Relaxed crystal structures

ZrO2 (P21/c), relaxed in PBEsol:
{"group": "P2_1/c", "cell": {"a": 5.128, "b": 5.211, "c": 5.296, "beta": 99.61}, "sites": [["Zr", "4e", 0.2772, 0.0433, 0.2094], ["O", "4e", 0.07, 0.3364, 0.3414], ["O", "4e", 0.4486, 0.7577, 0.4796]]}

ZrO2 (C2/m), relaxed in PBEsol:
{"group": "C2/m", "cell": {"a": 13.211, "b": 3.974, "c": 7.025, "beta": 107.13}, "sites": [["Zr", "4i", 0.1928, 0, 0.2879], ["Zr", "4i", 0.1013, 0, 0.7107], ["O", "4i", 0.1296, 0, 0.004], ["O", "4i", 0.2602, 0, 0.6454], ["O", "4i", 0.0588, 0, 0.3779], ["O", "4i", 0.3558, 0, 0.2902]]}

ZrO2 (I4/m), relaxed in r2SCAN:
{"group": "I4/m", "cell": {"a": 10.921, "c": 3.269}, "sites": [["Zr", "8h", 0.3449, 0.1604, 0], ["O", "8h", 0.1605, 0.2197, 0], ["O", "8h", 0.5354, 0.1642, 0]]}

ZrO2 (I4/mmm), relaxed in r2SCAN:
{"group": "I4/mmm", "cell": {"a": 11.525, "c": 4.014}, "sites": [["Zr", "8h", 0.1671, 0.1671, 0], ["O", "8h", 0.2987, 0.2987, 0], ["O", "8i", 0.1962, 0, 0]]}
